Relaxed point defects in Hf4ZrC5 (I4/m)

Each is one defect in a periodic cell, named by the atoms that it adds and removes. Nearby atoms may have rearranged, and its site needn't be the most stable one. Unless it was free, the lattice is the bulk crystal's, which may come from another functional.

Sb in place of one Hf atom (C40Hf31SbZr8), relaxed in r2SCAN:
80
Lattice="-7.3598 7.3598 0 7.3598 0 9.3088 14.7197 14.7197 18.6176" pbc="T T T"
C -1.455 4.421 2.327
Hf -5.145 8.088 2.34
Hf 1.474 2.944 4.656
C 0.743 5.139 4.652
C -2.218 6.62 4.656
Zr 0 7.364 4.657
Hf -2.941 8.83 4.654
C 4.426 1.464 6.982
Zr 3.681 3.681 6.982
Hf 0.741 5.152 6.983
C 2.939 5.905 6.982
C 0.005 7.364 6.985
Hf 2.215 8.088 6.971
Hf -0.747 9.57 6.971
C -1.455 11.781 6.984
C 6.62 2.224 9.31
C 3.683 3.686 9.31
Hf 5.878 4.426 9.31
Hf 2.941 5.892 9.31
C 5.142 6.621 9.31
C 2.227 8.107 9.31
Hf 4.436 8.824 9.31
Sb 1.473 10.304 9.31
C 0.747 12.491 9.31
C 8.82 2.94 11.633
Hf 8.098 5.164 11.649
Hf 5.154 6.623 11.639
C 7.366 7.358 11.637
C 4.423 8.822 11.635
Hf 6.626 9.571 11.637
Zr 3.692 11.042 11.644
C 5.902 11.78 11.638
C 2.94 13.261 11.635
Hf 2.212 15.46 11.638
Hf 10.307 5.888 13.963
C 9.584 8.104 13.967
C 6.623 9.581 13.967
Hf 8.834 10.304 13.964
C 3.681 11.043 13.96
C 11.041 11.043 13.968
Hf 5.894 11.782 13.965
C 8.103 12.499 13.968
C 5.142 13.98 13.964
Hf 4.418 16.19 13.966
Hf 12.514 6.623 16.289
C 11.783 8.822 16.293
C 8.82 10.3 16.295
Zr 11.052 11.042 16.285
Hf 8.098 12.523 16.28
C 10.3 13.261 16.294
C 7.366 14.718 16.291
Hf 9.572 15.46 16.291
Hf 6.626 16.931 16.292
C 5.902 19.14 16.291
C 13.984 9.576 18.619
C 11.048 11.043 18.619
Hf 13.252 11.777 18.619
Hf 10.316 13.265 18.619
C 12.503 13.981 18.619
Zr 7.367 14.718 18.619
Zr 14.716 14.716 18.619
C 9.588 15.462 18.619
Hf 11.782 16.195 18.619
Hf 8.833 17.664 18.619
C 8.101 19.862 18.619
C 16.182 10.3 20.95
Hf 15.461 12.512 20.946
Hf 12.514 13.984 20.948
C 14.725 14.724 20.944
C 11.786 16.184 20.947
Zr 11.041 18.4 20.946
C 10.299 20.625 20.947
Hf 13.972 16.929 20.957
Hf 17.667 13.248 23.275
Zr 14.72 14.724 23.272
C 16.944 15.464 23.27
C 13.983 16.941 23.271
Hf 13.253 19.142 23.273
Hf 19.874 13.984 25.599
C 16.182 17.66 25.597

Sb in place of one Zr atom (C40Hf32SbZr7), relaxed in r2SCAN:
80
Lattice="-7.3598 7.3598 0 7.3598 0 9.3088 14.7197 14.7197 18.6176" pbc="T T T"
Sb 0 0 0
C -3.68 3.68 0
C -1.455 4.418 2.327
Hf -5.139 8.099 2.334
Hf 1.473 2.94 4.653
C 3.68 3.68 4.654
C 0.742 5.142 4.659
C -2.218 6.618 4.659
Zr 0 7.36 4.661
Hf -2.94 8.833 4.656
C 4.422 1.457 6.984
Zr 3.68 3.68 6.98
Hf 0.739 5.139 6.974
C 2.937 5.903 6.984
C 0 7.36 7.01
Hf 2.22 8.099 6.974
Hf -0.739 9.58 6.974
C -1.455 11.778 6.981
C 6.622 2.208 9.309
Hf 5.894 4.415 9.309
Hf 2.952 5.883 9.309
C 5.14 6.614 9.309
Zr 7.36 7.36 9.309
C 2.208 8.097 9.309
Hf 4.415 8.826 9.309
Hf 1.477 10.311 9.309
C 3.68 11.04 9.309
C 0.746 12.499 9.309
C 8.817 2.937 11.633
Hf 8.097 5.152 11.636
Hf 5.152 6.623 11.636
C 7.36 7.36 11.644
C 4.418 8.815 11.636
Hf 6.623 9.567 11.636
Zr 3.68 11.04 11.637
C 5.903 11.782 11.633
C 2.942 13.264 11.636
Hf 2.208 15.457 11.636
Hf 10.299 5.887 13.965
C 9.578 8.102 13.968
C 6.618 9.578 13.968
Hf 8.833 10.299 13.965
C 11.04 11.04 13.963
Hf 5.887 11.78 13.961
C 8.102 12.501 13.958
C 5.142 13.977 13.958
Hf 4.42 16.193 13.961
Hf 12.512 6.623 16.29
C 11.778 8.815 16.29
C 8.817 10.297 16.293
Zr 11.04 11.04 16.289
Hf 8.097 12.512 16.29
C 10.302 13.264 16.29
C 7.36 14.72 16.283
Hf 9.567 15.457 16.29
Hf 6.623 16.927 16.29
C 5.903 19.142 16.293
C 13.974 9.58 18.618
Hf 13.242 11.768 18.618
Hf 10.305 13.253 18.618
C 12.512 13.982 18.618
C 9.58 15.465 18.618
Hf 11.768 16.197 18.618
Hf 8.826 17.665 18.618
C 8.097 19.872 18.618
C 16.175 10.302 20.945
C 14.72 14.72 20.916
C 11.782 16.176 20.942
Zr 11.04 18.4 20.946
C 10.297 20.623 20.942
Hf 15.459 12.499 20.952
Hf 12.499 13.98 20.952
Hf 13.98 16.94 20.952
Hf 17.659 13.246 23.27
Zr 14.72 14.72 23.266
C 16.938 15.462 23.267
C 13.977 16.938 23.267
Hf 13.246 19.14 23.274
Hf 19.859 13.98 25.592
C 16.175 17.662 25.599

Sb in place of one C atom (C39Hf32SbZr8), relaxed in r2SCAN:
80
Lattice="-7.3598 7.3598 0 7.3598 0 9.3088 14.7197 14.7197 18.6176" pbc="T T T"
C -1.482 4.413 2.355
Hf -5.14 8.081 2.358
Hf 1.477 2.92 4.671
C 3.68 3.677 4.654
C 0.741 5.139 4.713
C -2.22 6.623 4.656
Zr -0.007 7.384 4.672
Hf -2.942 8.831 4.654
C 4.422 1.46 6.974
Zr 3.662 3.669 6.952
Hf 0.737 5.15 6.994
C 2.935 5.9 6.979
C 0 7.356 6.979
Hf 2.22 8.081 6.951
Hf -0.74 9.571 6.977
C -1.482 11.773 6.953
C 6.606 2.188 9.309
Hf 5.659 4.348 9.309
Hf 2.929 5.884 9.309
C 5.105 6.629 9.309
C 2.238 8.048 9.309
Hf 4.419 8.83 9.309
Hf 1.549 10.068 9.309
Sb 0.74 12.497 9.309
Hf 5.151 6.624 11.642
C 4.421 8.819 11.643
Zr 3.677 11.039 11.639
C 5.904 11.782 11.638
Hf 2.212 15.457 11.642
C 8.827 2.915 11.663
C 7.352 7.381 11.664
Hf 6.612 9.586 11.666
C 2.962 13.27 11.663
Hf 8.096 5.153 11.883
Hf 8.837 10.28 13.947
Hf 5.865 11.771 13.946
C 8.101 12.498 13.905
Hf 10.325 5.897 13.98
C 9.584 8.101 13.965
C 6.615 9.581 13.961
C 11.04 11.037 13.963
C 5.14 13.983 13.962
Hf 4.418 16.191 13.964
Hf 8.096 12.513 16.044
Hf 12.511 6.624 16.285
C 11.781 8.819 16.283
C 8.827 10.275 16.263
Zr 11.037 11.039 16.287
C 10.322 13.27 16.263
C 7.352 14.741 16.263
Hf 9.572 15.457 16.284
Hf 6.612 16.946 16.261
C 5.904 19.142 16.288
Zr 14.649 7.578 18.618
C 13.964 9.63 18.618
C 11.075 11.026 18.618
Hf 13.259 11.783 18.618
Hf 10.526 13.329 18.618
C 12.551 13.996 18.618
C 9.595 15.492 18.618
Hf 11.78 16.193 18.618
Hf 8.827 17.673 18.618
C 10.988 18.385 18.618
C 8.101 19.858 18.618
Zr 7.364 22.067 18.618
C 16.177 10.302 20.947
Hf 15.457 12.51 20.933
C 14.72 14.715 20.947
Hf 13.979 16.931 20.949
C 10.295 20.619 20.948
Hf 12.528 13.992 20.975
C 11.781 16.18 20.952
Zr 11.022 18.389 20.974
Hf 17.685 13.256 23.255
Zr 14.713 14.744 23.255
C 16.944 15.461 23.271
C 13.975 16.941 23.274
Hf 13.225 19.131 23.289
Hf 19.887 13.992 25.569
C 16.177 17.662 25.597
